Relaxed structures: Cr(110) on Ta2C(0001) (anti-CdI2 structure)

The metal film is strained to fit the substrate, and the learned potential PET-MAD placed it. DFT then relaxed the substrate's upper half and the film's two nearest planes, with the rest of the film rigid.

The substrate's slab alone (22 C and 44 Ta atoms), relaxed in r2SCAN+rVV10:
66
Lattice="-7.757 2.6871 0 -3.1028 -10.7485 0 0 0 26.7725" pbc="T T F"
Ta -4.653 -9.854 5.5
Ta -9.307 -7.166 5.5
Ta -6.204 -7.166 5.5
Ta -3.101 -7.166 5.5
Ta -7.756 -4.479 5.5
Ta -4.653 -4.479 5.5
Ta -1.55 -4.479 5.5
Ta -6.204 -1.792 5.5
Ta -3.101 -1.792 5.5
Ta -7.756 0.895 5.5
Ta -4.653 0.895 5.5
C -7.756 -8.062 6.71
C -4.654 -8.062 6.71
C -9.308 -5.375 6.71
C -6.205 -5.375 6.71
C -3.102 -5.375 6.71
C -7.756 -2.688 6.71
C -4.654 -2.688 6.71
C -1.551 -2.688 6.71
C -6.205 0 6.71
C -3.102 0 6.71
C 0.001 0 6.71
Ta -6.206 -8.957 7.956
Ta -3.103 -8.957 7.956
Ta -7.757 -6.27 7.956
Ta -4.654 -6.27 7.956
Ta -9.308 -3.583 7.956
Ta -6.206 -3.583 7.956
Ta -3.103 -3.583 7.956
Ta -7.757 -0.896 7.956
Ta -4.654 -0.896 7.956
Ta -1.551 -0.896 7.956
Ta -6.206 1.791 7.956
Ta -4.65 -9.855 10.429
Ta -9.304 -7.168 10.429
Ta -6.201 -7.167 10.429
Ta -3.098 -7.167 10.429
Ta -7.752 -4.48 10.429
Ta -4.65 -4.48 10.429
Ta -1.547 -4.48 10.429
Ta -6.201 -1.793 10.429
Ta -3.098 -1.793 10.429
Ta -7.753 0.894 10.429
Ta -4.65 0.894 10.429
C -10.858 -8.06 11.672
C -7.755 -8.06 11.672
C -4.653 -8.06 11.672
C -9.307 -5.373 11.672
C -6.204 -5.373 11.672
C -3.101 -5.373 11.672
C -7.755 -2.686 11.672
C -4.653 -2.686 11.672
C -1.55 -2.686 11.672
C -6.204 0.001 11.672
C -3.101 0.001 11.672
Ta -6.206 -8.954 12.882
Ta -3.103 -8.954 12.882
Ta -7.757 -6.267 12.882
Ta -4.654 -6.267 12.882
Ta -9.309 -3.58 12.882
Ta -6.206 -3.58 12.882
Ta -3.103 -3.58 12.882
Ta -7.757 -0.893 12.882
Ta -4.654 -0.893 12.882
Ta -1.552 -0.893 12.882
Ta -6.206 1.794 12.882

The strained film alone (64 Cr atoms), relaxed in r2SCAN+rVV10:
64
Lattice="-7.757 2.6871 0 -3.1028 -10.7485 0 0 0 26.7725" pbc="T T F"
Cr -3.722 -9.547 15.086
Cr -7.601 -8.203 15.086
Cr -5.273 -7.531 15.086
Cr -2.946 -6.86 15.086
Cr -9.152 -6.188 15.086
Cr -6.825 -5.516 15.086
Cr -4.498 -4.844 15.086
Cr -2.171 -4.173 15.086
Cr -8.376 -3.501 15.086
Cr -6.049 -2.829 15.086
Cr -3.722 -2.157 15.086
Cr -1.395 -1.485 15.086
Cr -7.601 -0.814 15.086
Cr -5.273 -0.142 15.086
Cr -2.946 0.53 15.086
Cr -6.825 1.873 15.086
Cr -5.661 -8.875 17.189
Cr -3.334 -8.203 17.189
Cr -9.539 -7.531 17.189
Cr -7.212 -6.859 17.189
Cr -4.885 -6.188 17.189
Cr -2.558 -5.516 17.189
Cr -8.764 -4.844 17.189
Cr -6.437 -4.172 17.189
Cr -4.109 -3.5 17.189
Cr -1.782 -2.829 17.189
Cr -7.988 -2.157 17.189
Cr -5.661 -1.485 17.189
Cr -3.334 -0.813 17.189
Cr -1.007 -0.142 17.189
Cr -7.212 0.53 17.189
Cr -4.885 1.202 17.189
Cr -3.722 -9.547 19.295
Cr -7.6 -8.203 19.295
Cr -5.273 -7.531 19.295
Cr -2.946 -6.859 19.295
Cr -9.151 -6.188 19.295
Cr -6.824 -5.516 19.295
Cr -4.497 -4.844 19.295
Cr -2.17 -4.172 19.295
Cr -8.376 -3.5 19.295
Cr -6.049 -2.829 19.295
Cr -3.722 -2.157 19.295
Cr -1.394 -1.485 19.295
Cr -7.6 -0.813 19.295
Cr -5.273 -0.142 19.295
Cr -2.946 0.53 19.295
Cr -6.824 1.874 19.295
Cr -5.661 -8.875 21.378
Cr -3.334 -8.203 21.378
Cr -9.539 -7.531 21.378
Cr -7.212 -6.859 21.378
Cr -4.885 -6.188 21.378
Cr -2.558 -5.516 21.378
Cr -8.764 -4.844 21.378
Cr -6.437 -4.172 21.378
Cr -4.109 -3.5 21.378
Cr -1.782 -2.829 21.378
Cr -7.988 -2.157 21.378
Cr -5.661 -1.485 21.378
Cr -3.334 -0.813 21.378
Cr -1.007 -0.142 21.378
Cr -7.212 0.53 21.378
Cr -4.885 1.202 21.378
